Relaxed structures: amorphous SiO2/HfO2 with an oxide layer of 50% B and 50% Ta

Each slab has the added oxide between SiO2 below and HfO2 above. Learned potentials melted, quenched and relaxed it. DFT then relaxed only its middle, for up to 12 steps.

A slab (B4Hf24O112Si24Ta4), relaxed in r2SCAN:
168
Lattice="10.5 0 0 0 10.5 0 0 0 29" pbc="T T F"
O 7.008 1.477 5.177
O 7.602 4.289 5.21
O 7.91 9.407 5.263
O 3.692 1.853 5.378
O 8.846 6.849 5.436
O 3.615 4.779 5.478
O 2.352 7.379 5.553
O 5.194 10.15 5.581
O 0.074 8.82 5.786
Si 6.789 10.482 5.822
Si 7.038 2.917 5.947
O 2.514 9.981 5.879
Si 9.007 8.393 5.988
Si 3.836 0.393 6.131
Si 3.943 3.288 6.132
Si 7.943 5.652 6.083
Si 2.973 6.073 6.3
Si 1.629 8.667 6.274
O 6.534 6.389 6.395
O 5.534 3.272 6.488
O 8.116 2.613 7.113
O 1.665 5.462 7.051
O 4.109 6.675 7.306
O 2.869 3.189 7.362
O 8.678 5.124 7.447
O 6.96 10.434 7.442
O 8.649 8.45 7.587
O 3.984 0.674 7.737
O 0.127 3.354 7.665
Si 5.672 6.67 7.726
Si 1.584 4.051 7.83
O 1.655 8.47 7.9
Si 9.042 3.619 7.961
O 6.181 8.06 8.422
Si 7.398 9.168 8.363
O 5.913 5.393 8.694
Si 3.656 0.736 9.341
O 1.396 4.395 9.397
Si 1.526 8.893 9.447
O 9.206 3.487 9.595
O 2.429 10.224 9.672
O 10.484 9.186 9.812
O 7.931 9.798 9.752
O 3.24 2.224 9.871
Si 10.492 4.311 10.229
O 4.95 0.355 10.255
Si 5.889 5.128 10.3
O 9.92 5.822 10.34
O 2.054 7.699 10.426
O 5.266 3.678 10.667
Si 9.134 9.247 10.704
O 7.376 5.371 10.858
O 4.935 6.2 11.009
Si 3.781 3.145 11.11
O 8.539 7.813 11.141
Si 8.673 6.234 11.278
O 5.586 8.621 11.329
O 2.908 4.455 11.517
O 0.572 3.904 11.699
Si 5.349 10.176 11.682
B 1.662 4.742 11.936
Si 1.994 7.451 12.033
O 9.499 10.091 12.035
Si 4.969 7.364 12.094
O 6.659 0.268 12.406
O 3.693 2.303 12.469
O 1.409 5.989 12.481
O 3.477 7.557 12.651
O 1.017 8.53 12.694
O 8.967 5.917 12.818
O 4.169 10.178 12.804
Si 0.186 9.864 13.129
O 1.2 0.615 13.169
O 5.921 7.063 13.394
B 6.64 0.783 13.7
Hf 3.035 0.963 13.692
O 7.913 3.609 13.675
O 6.145 2.068 13.792
B 6.575 3.341 13.853
O 5.636 4.3 14.134
Si 8.737 4.939 14.067
O 10.21 4.576 14.63
O 10.14 9.578 14.613
O 6.905 0.108 14.813
O 2.635 4.554 14.772
O 7.854 5.788 15.131
Ta 6.372 6.965 15.19
O 2.406 7.165 15.317
O 3.524 1.984 15.416
Ta 1.164 5.507 15.41
Hf 4.349 3.919 15.604
O 2.892 10.262 15.708
O 7.672 8.266 15.8
O 5.12 8.446 15.804
O 10.405 6.923 16.098
O 5.351 5.798 16.323
Hf 9.534 8.797 16.291
B 3.538 0.905 16.439
Ta 3.172 8.429 16.367
O 5.647 2.891 16.693
Hf 6.569 9.981 16.727
O 4.847 0.481 16.889
O 1.143 4.861 17.122
O 8.596 10.419 17.171
O 3.039 1.424 17.709
O 1.75 8.583 17.663
O 3.66 4.291 17.768
O 8.828 4.649 17.8
O 3.948 7.486 17.923
Hf 10.142 6.045 18.085
O 9.248 7.847 18.111
Ta 5.119 2.137 18.302
O 6.505 8.735 18.305
Hf 5.02 5.721 18.375
O 6.646 1.088 18.581
O 0.293 0.453 18.847
Hf 8.847 0.775 19.048
O 5.965 3.806 18.998
O 1.268 6.161 19.349
Hf 2.33 4.338 19.394
O 6.638 6.18 19.355
Hf 2.572 7.831 19.407
Hf 2.047 1.028 19.46
Hf 7.844 4.37 19.477
Hf 7.778 7.889 19.483
O 1.188 2.855 19.584
O 3.799 2.54 19.872
O 8.801 2.625 19.898
O 3.749 6.056 19.948
O 3.17 9.691 19.885
O 9.059 6.074 19.963
O 8.751 9.604 20.039
O 2.442 0.886 21.603
O 7.692 0.869 21.602
O 2.442 4.38 21.596
O 7.692 4.37 21.597
O 2.442 7.888 21.599
O 7.692 7.872 21.6
O 4.971 0.877 21.795
O 10.221 0.879 21.798
O 4.971 4.377 21.792
O 10.221 4.377 21.798
O 4.971 7.88 21.794
O 10.219 7.881 21.799
Hf 3.856 2.627 22.081
Hf 9.107 2.626 22.084
Hf 3.859 6.128 22.078
Hf 9.109 6.126 22.083
Hf 3.855 9.629 22.085
Hf 9.105 9.629 22.087
Hf 1.192 0.882 23.189
Hf 6.441 0.872 23.186
Hf 1.197 4.379 23.184
Hf 6.444 4.372 23.182
Hf 1.194 7.882 23.186
Hf 6.442 7.872 23.185
O 0.046 2.631 23.614
O 2.49 2.635 23.558
O 5.295 2.625 23.609
O 7.736 2.62 23.555
O 0.051 6.131 23.609
O 2.492 6.132 23.55
O 5.298 6.125 23.606
O 7.741 6.116 23.555
O 0.044 9.634 23.615
O 2.487 9.633 23.56
O 5.294 9.625 23.613
O 7.736 9.617 23.561

A slab (B4Hf24O112Si24Ta4), relaxed in r2SCAN:
168
Lattice="10.5 0 0 0 10.5 0 0 0 29" pbc="T T F"
O 9.705 2.914 5.146
O 0.666 5.363 5.064
O 2.442 7.147 5.434
O 4.953 0.424 5.505
O 10.183 0.298 5.573
O 7.594 1.298 5.584
O 0.193 8.203 5.67
O 2.316 9.972 5.671
Si 9.18 1.547 5.923
Si 10.303 4.247 5.879
O 4.221 5.457 5.912
Si 0.956 6.766 5.887
O 5.508 2.968 6.04
O 4.506 8.368 6.132
Si 0.749 9.684 6.136
Si 6.073 1.426 6.186
O 6.653 5.391 6.177
Si 3.874 9.891 6.207
O 9.153 5.271 6.338
Si 3.725 6.947 6.37
Si 5.353 4.503 6.557
O 0.578 3.699 7.201
Si 7.882 5.614 7.183
O 9.308 1.839 7.521
O 0.909 6.389 7.486
O 6.154 0.969 7.752
O 7.91 7.113 7.833
O 0.769 9.697 7.769
O 3.804 10.355 7.771
O 3.369 6.848 7.966
O 5.13 4.514 8.178
Si 10.492 2.656 8.296
O 7.689 4.542 8.404
Si 4.909 0.551 8.721
O 1.204 1.643 8.674
Si 2.011 6.292 8.672
Si 0.864 0.12 9.126
O 4.345 1.963 9.274
Si 6.308 4.801 9.252
O 1.89 4.826 9.456
Si 7.686 7.214 9.452
O 9.774 3.227 9.61
O 9.817 0.196 9.696
O 6.297 6.371 9.738
O 7.843 8.752 9.943
O 1.941 7.19 10.015
O 5.405 10.194 9.974
O 8.785 6.322 10.233
O 10.375 8.397 10.291
O 1.952 10.334 10.332
O 6.093 3.742 10.441
Si 9.206 9.448 10.527
Si 4.792 2.772 10.595
Si 2.112 4.263 10.977
O 3.558 3.628 11.06
Si 9.856 3.067 11.212
Si 0.945 7.629 11.203
Si 5.335 0.138 11.542
O 0.982 3.201 11.471
O 5.087 1.722 11.759
O 9.024 1.81 11.8
Si 9.107 5.949 11.768
O 9.219 4.36 11.898
Si 2.405 9.999 11.885
O 0.067 6.583 12.08
O 9.157 9.805 12.114
O 4.023 9.866 12.091
O 2.348 5.382 12.18
O 1.748 8.563 12.227
O 6.797 10.475 12.161
Si 8.264 0.58 12.593
O 7.915 6.367 12.768
O 1.873 0.576 12.979
O 7.567 3.293 13.749
O 5.053 5.017 13.703
Ta 3.244 5.486 13.831
O 8.043 1 14.137
Hf 7.093 5.157 14.076
O 3.319 7.298 14.146
B 7.294 2.146 14.409
Ta 1.631 0.946 14.851
O 3.327 2.09 14.952
O 0.513 2.359 15.142
O 2.038 4.817 15.067
O 0.384 9.999 15.168
O 6.252 2.173 15.272
B 3.811 7.919 15.29
O 9.105 5.005 15.398
O 3.527 9.225 15.415
O 6.927 6.299 15.67
O 9.382 8.212 15.833
Hf 0.292 4.224 16.034
B 10.45 9.053 16.09
O 4.472 7.17 16.184
Ta 4.647 2.526 16.259
O 4.934 4.427 16.444
O 2.366 0.36 16.585
O 4.738 0.463 16.572
B 3.599 10.042 16.57
Hf 8.721 6.638 16.776
O 0.179 5.921 17.193
Ta 5.662 6.04 17.257
O 0.576 8.896 17.298
O 3.228 2.739 17.612
O 6.993 7.392 17.812
O 7.197 4.907 17.908
O 3.691 9.433 17.944
O 5.986 2.297 17.993
O 0.188 3.545 17.966
O 7.278 9.952 18.188
Hf 5.572 0.326 18.403
Hf 2.289 0.656 18.637
O 0.263 0.537 18.756
O 4.565 6.547 18.77
O 9.317 7.225 18.917
Hf 0.292 5.576 19.169
Hf 0.179 8.887 19.234
Hf 7.162 3.464 19.296
O 8.383 1.935 19.42
O 1.602 7.223 19.37
Hf 7.388 8.493 19.435
O 4.12 1.235 19.497
Hf 3.517 3.258 19.546
Hf 3.496 8.05 19.514
Hf 10.283 2.365 19.567
O 1.835 2.094 19.906
O 5.417 9.241 19.927
O 5.336 4.121 20.004
O 9.145 4.442 19.96
O 1.937 4.611 19.954
O 2.049 9.617 19.98
O 8.966 9.533 20.083
O 0.147 3.097 21.645
O 3.65 3.094 21.64
O 7.148 3.098 21.64
O 0.155 8.347 21.627
O 3.65 8.346 21.638
O 7.149 8.348 21.631
O 0.153 0.377 21.824
O 3.654 0.373 21.837
O 7.151 0.375 21.831
O 0.155 5.622 21.829
O 3.652 5.622 21.83
O 7.153 5.625 21.828
Hf 1.903 4.506 22.124
Hf 5.402 4.508 22.119
Hf 8.901 4.51 22.124
Hf 1.902 9.759 22.116
Hf 5.403 9.76 22.121
Hf 8.902 9.763 22.11
Hf 0.151 1.842 23.225
Hf 3.653 1.845 23.226
Hf 7.152 1.847 23.224
Hf 0.155 7.099 23.213
Hf 3.654 7.093 23.22
Hf 7.154 7.098 23.216
O 1.899 0.696 23.644
O 8.904 0.699 23.641
O 1.902 3.139 23.6
O 5.4 3.139 23.595
O 8.896 3.142 23.602
O 1.905 5.948 23.645
O 5.403 5.947 23.644
O 8.904 5.953 23.643
O 1.897 8.391 23.59
O 5.406 8.388 23.593
O 8.903 8.393 23.581
O 5.405 0.697 23.652

A slab (B4Hf24O112Si24Ta4), relaxed in r2SCAN:
168
Lattice="10.5 0 0 0 10.5 0 0 0 30" pbc="T T F"
O 9.567 7.525 5.488
O 6.724 8.22 5.466
O 1.742 6.793 5.943
O 4.538 7.1 5.987
Si 8.147 7.855 6.256
Si 5.357 8.448 6.405
Si 0.199 6.823 6.466
O 7.968 3.675 6.636
O 10.166 5.298 6.715
Si 3.17 6.574 6.716
O 4.016 9.436 6.747
O 6.979 1.038 6.928
O 5.403 3.307 6.916
O 3.407 5.007 6.967
O 8.493 9.266 7.038
O 7.877 6.436 7.1
Si 6.842 2.643 7.264
Si 8.683 5.002 7.322
Si 7.304 10.127 7.749
O 6.141 8.973 7.762
Si 4.506 4.257 7.883
O 0.11 7.643 7.868
O 3.148 7.397 8.12
Si 3.329 9.028 8.195
O 1.824 9.548 8.445
O 5.345 5.358 8.796
O 6.963 2.756 8.874
O 3.683 3.305 8.894
O 8.854 4.557 8.895
Si 0.592 8.653 9.032
O 7.638 0.006 9.276
O 9.391 1.949 9.521
O 4.172 9.455 9.511
O 10.077 9.801 9.515
Si 8.338 3.198 9.637
Si 9.028 0.426 9.969
O 0.734 7.621 10.251
Si 5.23 5.721 10.407
Si 3.538 3.335 10.519
O 4.787 7.239 10.671
Si 4.878 8.837 10.872
O 4.052 4.794 10.998
O 4.567 2.183 11.076
O 8.103 3.355 11.211
O 6.443 9.152 11.174
O 2.103 3.19 11.291
O 6.563 5.398 11.258
O 8.626 0.238 11.535
Si 0.032 7.991 11.655
O 8.905 8.172 11.669
O 0.759 9.407 11.973
Si 7.825 9.365 11.968
Si 7.518 4.49 12.207
O 4.11 9.389 12.214
B 4.579 1.837 12.397
O 0.465 6.801 12.624
O 8.74 5.402 12.694
O 0.704 1.365 13.046
O 5.699 1.396 13.044
O 3.469 2.026 13.165
Ta 1.753 2.884 13.19
Si 0.812 10.261 13.316
Si 10.131 5.699 13.438
O 6.88 3.764 13.518
O 0.497 4.32 13.487
O 3.115 7.437 13.558
O 7.537 9.512 13.572
B 3.899 6.332 13.66
Si 3.515 9.002 13.687
O 3.278 5.117 13.808
O 5.285 6.503 13.772
O 2.211 9.911 14.017
O 10.023 9.844 14.166
Ta 6.344 2.239 14.641
Si 8.526 10.256 14.607
O 8.3 1.389 14.719
O 9.783 6.456 14.832
B 5.873 6.133 14.962
O 4.401 9.174 15.038
O 2.105 2.779 15.187
O 7.217 6.279 15.21
O 4.915 3.142 15.463
O 5.923 0.624 15.677
Hf 3.068 4.474 15.675
O 5.056 5.604 15.91
Si 8.653 6.152 15.956
O 8.483 9.921 16.195
Si 4.711 10.238 16.233
O 7.179 2.774 16.518
O 1.393 5.116 16.506
O 0.567 10.463 16.502
O 3.404 0.683 16.553
O 9.057 4.743 16.602
O 0.009 2.46 16.799
Hf 8.747 1.572 16.918
Ta 1.682 1.278 17.075
O 8.816 7.244 17.185
Hf 5.8 4.08 17.251
O 1.19 7.992 17.506
Hf 9.937 8.937 17.453
O 3.786 4.504 17.57
O 5.137 9.567 17.663
Hf 0.146 4.365 17.764
O 6.739 5.559 18.076
O 9.117 0.208 18.464
O 8.733 2.842 18.639
O 1.692 2.968 18.577
O 1.718 0.506 18.786
O 5.201 3.067 18.941
O 1.664 5.538 19.275
Hf 7.813 6.54 19.282
Hf 1.576 7.529 19.304
O 7.527 8.543 19.286
Hf 3.205 4.175 19.368
O 9.443 5.262 19.357
O 10.128 8.366 19.528
Hf 5.186 9.048 19.547
O 3.386 8.158 19.651
O 5.768 7.131 20.202
Hf 8.776 9.883 20.191
Ta 8.651 3.608 20.324
Hf 1.404 1.68 20.389
O 4.238 0.053 20.505
Hf 5.337 1.775 20.487
O 3.325 2.594 20.677
O 7.173 2.583 20.825
O 10.461 3.056 20.782
O 7.394 5.167 20.829
O 4.09 5.473 20.829
O 6.863 10.468 20.764
O 0.093 0.152 20.907
B 5.069 6.389 21.047
O 1.844 1.291 22.475
O 5.356 1.292 22.473
O 8.849 1.298 22.473
O 1.853 6.54 22.468
O 5.347 6.543 22.47
O 8.848 6.545 22.467
O 1.85 4.011 22.664
O 5.349 4.013 22.66
O 8.849 4.018 22.668
O 1.847 9.263 22.665
O 5.348 9.265 22.669
O 8.848 9.268 22.664
Hf 0.1 5.13 22.95
Hf 3.599 5.129 22.951
Hf 7.098 5.132 22.95
Hf 0.098 10.383 22.956
Hf 3.598 10.377 22.956
Hf 7.098 10.383 22.957
Hf 1.848 2.544 24.058
Hf 5.35 2.546 24.055
Hf 8.848 2.545 24.059
Hf 1.847 7.791 24.053
Hf 5.347 7.792 24.056
Hf 8.847 7.795 24.052
O 0.096 1.25 24.433
O 3.601 1.249 24.425
O 7.102 1.251 24.433
O 0.1 6.499 24.422
O 3.599 6.496 24.426
O 7.097 6.5 24.425
O 0.1 3.693 24.482
O 3.599 3.691 24.481
O 7.096 3.694 24.479
O 0.096 8.94 24.481
O 3.595 8.939 24.484
O 7.098 8.941 24.482

A slab (B4Hf24O112Si24Ta4), relaxed in r2SCAN:
168
Lattice="10.5 0 0 0 10.5 0 0 0 29" pbc="T T F"
O 8.241 4.316 5.059
O 5.349 4.508 5.191
O 0.232 5.026 5.178
O 10.277 2.437 5.58
O 2.716 5.594 5.592
O 0.695 7.567 5.648
Si 9.689 3.949 5.764
O 0.072 10.287 5.826
Si 6.854 4.629 5.873
O 8.18 1.117 6.02
Si 1.188 6.043 5.995
O 2.595 9.152 6.007
Si 3.985 4.705 6.117
O 5.634 1.477 6.24
Si 0.996 9.025 6.315
Si 9.772 1.103 6.378
O 3.477 3.138 6.355
O 6.851 6.189 6.383
O 5.046 8.304 6.82
Si 7.044 1.832 6.935
O 6.988 3.467 7.025
Si 4.295 1.884 7.052
Si 3.743 9.258 7.156
Si 5.669 6.847 7.322
O 3.729 0.395 7.37
O 9.613 4.097 7.391
O 4.532 5.652 7.367
O 0.929 5.877 7.606
O 0.747 9.041 7.925
O 9.845 1.242 8.03
O 7.288 1.22 8.431
O 4.702 2.615 8.437
Si 10.188 5.199 8.43
O 3.22 8.6 8.549
O 8.946 6.193 8.714
O 6.398 7.083 8.747
Si 8.746 1.302 9.217
Si 1.721 8.481 9.174
Si 7.787 7.016 9.603
O 3.528 4.651 9.719
Si 4.536 3.39 9.814
O 1.845 6.952 9.799
O 0.156 4.656 9.885
O 8.562 2.742 9.992
O 7.657 8.61 10.098
O 6.02 3.944 10.229
O 9.272 0.19 10.263
O 1.198 9.432 10.368
Si 2.857 5.897 10.551
O 5.371 9.969 10.681
O 4.076 2.118 10.753
Si 7.229 3.044 10.872
O 6.584 1.599 11.147
O 7.969 6.301 11.053
O 4.011 6.767 11.244
Si 10.347 9.858 11.193
Si 5.109 0.967 11.292
Si 6.661 9.149 11.284
Si 0.472 4.675 11.483
O 2.018 5.08 11.669
O 9.71 8.481 11.785
O 0.162 3.209 12.092
O 6.214 7.808 12.11
O 7.628 3.701 12.277
O 0.314 0.389 12.351
O 10.247 5.792 12.426
O 7.367 9.968 12.475
Si 4.826 7.122 12.588
Ta 8.832 6.97 12.675
O 4.639 0.701 12.811
O 8.498 1.249 13.422
Ta 10.205 1.911 13.379
O 5.174 2.939 13.383
O 5.186 5.77 13.399
O 4.048 8.173 13.5
B 7.544 0.223 13.622
Ta 6.433 4.351 13.643
B 4.527 1.769 13.654
O 7.937 5.685 13.816
O 8.825 8.096 14.308
O 1.098 1.429 14.676
O 3.723 1.668 14.719
O 6.953 0.124 14.801
O 9.814 3.199 14.822
O 2.541 9.739 14.919
Si 3.398 8.367 14.966
Si 2.51 0.782 15.265
O 6.876 3.865 15.339
O 2.432 7.138 15.256
B 8.514 7.926 15.633
O 2.432 3.877 15.894
Hf 8.687 4.695 15.889
O 4.585 8.488 16.075
O 8.495 6.671 16.192
Hf 0.839 2.911 16.316
O 0.196 4.933 16.475
Hf 2.26 5.72 16.6
O 8.175 8.882 16.576
O 2.303 1.221 16.807
Hf 7.158 0.223 16.889
O 5.253 0.959 17.124
O 8.507 1.57 17.108
B 4.626 8.982 17.36
O 8.631 4.109 17.712
O 3.719 5.789 17.941
O 6.436 5.867 17.932
O 3.497 9.509 17.949
O 5.856 9.008 17.983
O 0.448 2.89 18.231
O 1.309 6.351 18.193
Hf 7.566 7.38 18.196
Ta 3.809 1.268 18.27
O 3.828 3.065 18.305
Hf 5.281 4.472 18.737
Hf 10.237 5.112 18.704
O 9.216 6.717 18.939
O 7.354 0.404 19.047
Hf 8.384 2.366 19.052
O 6.586 3.106 19.233
O 2.099 0.956 19.492
Hf 2.653 6.156 19.783
Hf 2.688 9.449 19.905
O 4.543 0.58 19.986
O 1.459 4.576 20.022
O 7.162 8.014 20
O 1.621 7.917 20.113
Hf 6.228 9.65 20.105
Hf 0.95 2.547 20.153
O 9.517 3.942 20.19
O 9.809 1.323 20.262
O 4.285 4.888 20.338
O 4.303 8.277 20.296
O 2.835 2.76 21.935
O 8.085 2.754 21.936
O 2.834 6.255 21.935
O 8.084 6.258 21.935
O 2.833 9.754 21.934
O 8.083 9.756 21.936
O 0.115 2.755 22.131
O 5.363 2.755 22.133
O 0.113 6.251 22.132
O 5.363 6.257 22.131
O 0.111 9.754 22.132
O 5.364 9.756 22.132
Hf 4.251 1.005 22.416
Hf 9.5 1.005 22.418
Hf 4.249 4.506 22.419
Hf 9.499 4.503 22.419
Hf 4.249 8.007 22.417
Hf 9.498 8.002 22.418
Hf 1.587 2.754 23.522
Hf 6.837 2.755 23.522
Hf 1.587 6.252 23.522
Hf 6.835 6.256 23.521
Hf 1.586 9.753 23.519
Hf 6.837 9.755 23.523
O 0.442 1.005 23.945
O 2.883 1.007 23.887
O 5.691 1.005 23.947
O 8.134 1.008 23.893
O 0.44 4.503 23.948
O 2.883 4.508 23.894
O 5.69 4.507 23.946
O 8.131 4.506 23.89
O 0.442 8.003 23.942
O 2.884 8.005 23.892
O 5.692 8.008 23.945
O 8.134 8.005 23.894

A slab (B4Hf24O112Si24Ta4), relaxed in r2SCAN:
168
Lattice="10.5 0 0 0 10.5 0 0 0 29" pbc="T T F"
O 6.974 1.133 5.055
O 4.211 0.313 5.236
O 9.504 0.503 5.245
O 8.792 3.213 5.245
O 1.548 0.157 5.279
Si 8.408 1.641 5.644
O 10.424 8.464 5.773
Si 5.689 0.572 5.906
O 9.564 5.928 5.893
Si 0.152 10.073 5.939
Si 2.854 0.858 5.952
O 3.076 2.492 6.027
Si 8.686 4.574 6.19
O 7.142 5.053 6.172
O 6.045 9.573 6.4
Si 9.586 7.378 6.67
O 4.683 4.481 6.789
O 8.088 7.968 6.77
O 5.433 1.809 6.942
Si 4.251 2.934 7.088
Si 5.97 5.375 7.236
O 8.391 1.663 7.279
O 5.741 6.997 7.315
Si 6.633 8.383 7.313
O 2.651 0.529 7.562
O 0.504 2.255 7.617
O 0.215 10.229 7.574
O 9.149 4.119 7.684
Si 9.465 2.589 8.081
Si 1.196 0.878 8.196
O 10.138 7.206 8.204
O 3.826 2.789 8.628
O 6.43 4.784 8.671
O 6.766 9.087 8.755
O 8.064 6.615 9.5
O 9.474 2.432 9.686
Si 9.63 6.972 9.69
O 1.177 1.067 9.812
Si 7.106 5.415 9.986
Si 4.244 3.026 10.171
O 4.597 8.084 10.21
Si 6.016 8.938 10.217
Si 0.377 2.317 10.527
O 5.81 2.524 10.519
O 1.281 3.669 10.466
O 10.219 5.7 10.463
O 10.024 8.288 10.526
O 3.937 4.508 10.655
O 5.896 6.029 10.814
O 2.186 6.28 10.799
O 5.575 10.376 10.805
O 7.832 4.481 11.065
Si 1.069 5.146 11.129
Ta 4.082 6.419 11.064
O 3.667 1.821 11.182
O 7.093 8.348 11.272
Si 5.208 1.291 11.422
O 9.39 10.369 11.903
Si 10.069 8.907 12.006
O 10.496 2.154 12.083
O 1.097 8.976 12.557
Si 7.745 4.795 12.659
O 0.971 5.032 12.752
Si 7.484 7.881 12.776
Si 9.642 1.084 12.938
O 4.204 6.66 12.897
O 5.648 1.258 13.035
O 7.249 6.294 13.043
O 9.097 8.046 12.988
O 9.217 4.495 13.178
O 6.648 3.751 13.272
O 8.221 1.634 13.487
O 3.168 9.734 13.521
B 10.449 4.836 13.641
B 1.9 9.28 13.614
O 6.607 8.839 13.723
Si 6.768 2.237 13.799
O 0.053 0.557 14.142
Si 3.868 6.569 14.511
Hf 4.966 9.595 14.452
O 2.27 6.854 14.56
O 0.122 4.946 14.99
O 1.395 9.031 14.969
O 4.483 5.202 15.107
O 4.462 7.902 15.242
O 6.409 2.315 15.394
B 1.769 7.746 15.488
O 7.85 4.78 15.575
O 5.528 0.203 15.961
Ta 0.458 0.341 16.047
Ta 6.106 4.852 16.212
B 6.322 1.244 16.352
O 9.593 1.565 16.368
O 1.945 1.296 16.486
Ta 9.571 5.151 16.589
O 6.134 6.576 16.779
O 1.652 7.486 16.759
O 8.973 6.83 16.926
O 7.029 1.317 17.49
O 0.176 10.043 17.702
O 8.668 4.027 17.917
O 6.115 4.093 17.864
O 0.503 5.278 17.89
Hf 8.836 1.977 18.195
O 3.442 3.281 18.215
O 3.629 8.632 18.295
O 7.059 8.724 18.349
Hf 2.045 1.998 18.436
Hf 5.331 7.489 18.414
O 0.234 2.669 18.502
Hf 1.954 7.085 18.693
O 3.881 6.095 18.758
Hf 8.531 7.259 18.883
O 0.021 7.809 18.919
O 6.699 6.302 19.388
O 8.846 0.445 19.526
O 1.976 0.382 19.596
O 5.28 0.486 19.709
Hf 7.158 4.398 19.739
Hf 0.114 9.606 19.746
Hf 0.097 4.386 19.758
Hf 3.55 4.401 19.825
Hf 3.697 9.815 19.914
Hf 7.007 10.018 19.876
O 9.013 5.651 19.984
O 1.746 5.605 20.055
O 8.723 3.074 20.238
O 1.911 3.115 20.319
O 1.937 8.464 20.31
O 5.341 8.463 20.327
O 5.378 3.598 20.365
O 8.736 8.62 20.379
O 0.099 4.405 21.972
O 3.591 4.405 21.969
O 7.103 4.403 21.972
O 0.098 9.654 21.965
O 3.595 9.653 21.964
O 7.103 9.653 21.966
O 0.096 1.877 22.167
O 3.594 1.876 22.164
O 7.099 1.876 22.162
O 0.095 7.124 22.165
O 3.597 7.125 22.165
O 7.096 7.124 22.161
Hf 5.346 2.99 22.448
Hf 1.845 8.239 22.447
Hf 5.347 8.24 22.449
Hf 8.846 8.242 22.447
Hf 1.845 2.992 22.456
Hf 8.848 2.994 22.454
Hf 0.096 0.401 23.552
Hf 3.595 0.401 23.551
Hf 7.098 0.405 23.551
Hf 0.095 5.654 23.558
Hf 3.595 5.654 23.556
Hf 7.096 5.656 23.555
O 1.848 4.358 23.932
O 5.343 4.359 23.92
O 8.851 4.359 23.931
O 1.848 9.605 23.921
O 5.347 9.608 23.92
O 8.849 9.608 23.922
O 1.845 1.547 23.982
O 5.347 1.549 23.974
O 8.845 1.551 23.981
O 1.845 6.801 23.979
O 5.347 6.801 23.982
O 8.842 6.803 23.979
